Relaxed point defects in YMg2Si2 (P-3m1)

Each is one defect in a periodic cell, named by the atoms that it adds and removes. Nearby atoms may have rearranged, and its site needn't be the most stable one. Unless it was free, the lattice is the bulk crystal's, which may come from another functional.

One Y vacancy (Mg20Si20Y9), relaxed in r2SCAN:
49
Lattice="6.556 -3.7851 6.8484 8.7413 0 -6.8484 6.556 11.3553 -6.8484" pbc="T T T"
Mg 13.133 10.137 -11.22
Mg 11.001 8.807 -9.347
Mg 15.293 8.817 -9.175
Si 15.331 6.312 -8.457
Si 13.136 10.097 -8.488
Si 10.905 6.302 -8.446
Y 10.938 3.797 -6.888
Y 8.787 7.565 -6.928
Y 13.105 7.578 -6.858
Y 17.419 7.645 -6.798
Si 7.623 10.926 -6.628
Si 10.936 1.222 -5.286
Si 6.5 1.295 -5.253
Si 13.108 5.045 -5.256
Si 8.714 5.075 -5.269
Si 17.556 5.066 -5.292
Si 10.885 8.82 -5.272
Mg 10.91 6.297 -4.583
Mg 8.74 2.507 -4.438
Mg 13.136 2.524 -4.395
Mg 17.454 2.522 -4.367
Mg 15.309 6.334 -4.437
Mg 10.895 -1.323 -4.315
Mg 6.525 6.244 -4.335
Mg 8.668 4.99 -2.555
Mg 10.856 8.793 -2.585
Mg 10.909 1.22 -2.512
Mg 6.554 1.27 -2.469
Mg 15.219 1.328 -2.473
Mg 4.358 5.048 -2.456
Mg 13.112 5.103 -2.529
Si 8.731 2.509 -1.667
Si 10.914 -1.287 -1.623
Si 15.214 -1.246 -1.599
Si 4.352 2.509 -1.616
Si 13.031 2.637 -1.586
Si 15.328 6.294 -1.643
Si 14.338 -3.074 -0.284
Y 4.416 0.005 -0.023
Y 8.717 0.012 0.006
Y 13.051 0.054 -0.011
Y 10.755 3.548 -0.022
Y 6.568 3.768 -0.015
Si 8.709 -2.508 1.59
Si 6.551 1.258 1.608
Si 10.9 1.275 1.619
Mg 6.51 -1.268 2.464
Mg 10.852 -1.219 2.481
Mg 8.689 -2.508 4.381

One Mg vacancy (Mg19Si20Y10), relaxed in r2SCAN:
49
Lattice="6.556 -3.7851 6.8484 8.7413 0 -6.8484 6.556 11.3553 -6.8484" pbc="T T T"
Mg 13.132 10.072 -11.196
Mg 10.927 8.839 -9.327
Mg 15.311 8.857 -9.284
Si 15.338 6.283 -8.49
Si 10.896 6.308 -8.375
Si 13.103 10.089 -8.407
Y 10.972 3.742 -6.875
Y 13.115 7.562 -6.863
Y 17.505 7.557 -6.856
Y 8.749 7.751 -6.923
Si 13.098 5.036 -5.273
Si 17.491 5.052 -5.283
Si 6.568 8.853 -5.266
Si 10.904 8.881 -5.257
Si 6.726 1.337 -5.146
Si 10.757 1.364 -5.121
Mg 17.477 2.53 -4.359
Mg 15.29 6.316 -4.398
Mg 10.901 -1.249 -4.333
Mg 13.105 2.541 -4.335
Mg 6.385 6.42 -4.323
Mg 11.087 6.431 -4.338
Si 8.734 2.331 -4.244
Mg 8.742 5.003 -2.555
Mg 15.298 1.264 -2.453
Mg 4.348 5.048 -2.452
Mg 13.123 5.038 -2.47
Mg 10.931 8.862 -2.459
Mg 6.499 1.231 -2.417
Mg 10.98 1.248 -2.397
Si 8.736 2.494 -1.77
Si 10.9 6.292 -1.652
Si 10.941 -1.268 -1.557
Si 15.302 -1.24 -1.557
Si 4.352 2.529 -1.579
Si 15.3 6.352 -1.631
Si 13.152 2.522 -1.516
Y 4.325 0.021 -0.002
Y 8.736 -0.01 0.001
Y 13.082 -0.044 -0.006
Y 6.55 3.791 -0.026
Y 10.937 3.795 -0.023
Si 8.77 -2.516 1.562
Si 6.535 1.273 1.575
Si 10.922 1.258 1.571
Mg 6.567 -1.258 2.473
Mg 10.949 -1.25 2.489
Mg 8.734 -2.506 4.346
Y 6.559 -3.78 6.828

One Si vacancy (Mg20Si19Y10), relaxed in r2SCAN:
49
Lattice="6.556 -3.7851 6.8484 8.7413 0 -6.8484 6.556 11.3553 -6.8484" pbc="T T T"
Mg 13.115 10.082 -11.238
Mg 10.936 8.835 -9.333
Mg 15.309 8.807 -9.322
Si 10.92 6.313 -8.44
Si 15.292 6.277 -8.446
Si 13.134 10.091 -8.446
Y 10.941 3.796 -6.851
Y 6.564 11.346 -6.854
Y 15.181 3.853 -6.776
Y 8.744 7.572 -6.84
Y 13.117 7.567 -6.84
Y 17.467 7.553 -6.838
Si 6.56 1.266 -5.252
Si 8.739 5.044 -5.256
Si 17.481 5.022 -5.312
Si 10.93 8.839 -5.27
Si 10.925 1.27 -5.249
Si 13.092 5.063 -5.227
Si 6.576 8.843 -5.235
Mg 8.742 2.525 -4.495
Mg 10.934 -1.267 -4.381
Mg 13.121 2.532 -4.38
Mg 17.474 2.524 -4.408
Mg 6.541 6.298 -4.388
Mg 10.933 6.323 -4.376
Mg 15.305 6.303 -4.355
Mg 6.48 1.209 -2.525
Mg 10.993 1.22 -2.52
Mg 15.287 1.261 -2.484
Mg 4.351 5.052 -2.493
Mg 8.74 5.13 -2.519
Mg 13.112 5.06 -2.463
Mg 10.917 8.836 -2.466
Si 10.909 -1.253 -1.574
Si 15.299 -1.264 -1.564
Si 4.393 2.534 -1.591
Si 13.095 2.534 -1.588
Si 10.916 6.299 -1.57
Si 15.311 6.302 -1.567
Y 4.389 0.009 0.001
Y 13.09 0.013 -0.013
Y 8.729 -0.144 0.077
Y 11.037 3.85 0.066
Si 6.571 1.268 1.544
Si 10.901 1.27 1.539
Si 8.734 -2.551 1.625
Mg 6.549 -1.263 2.483
Mg 10.92 -1.252 2.463
Mg 8.754 -2.53 4.392
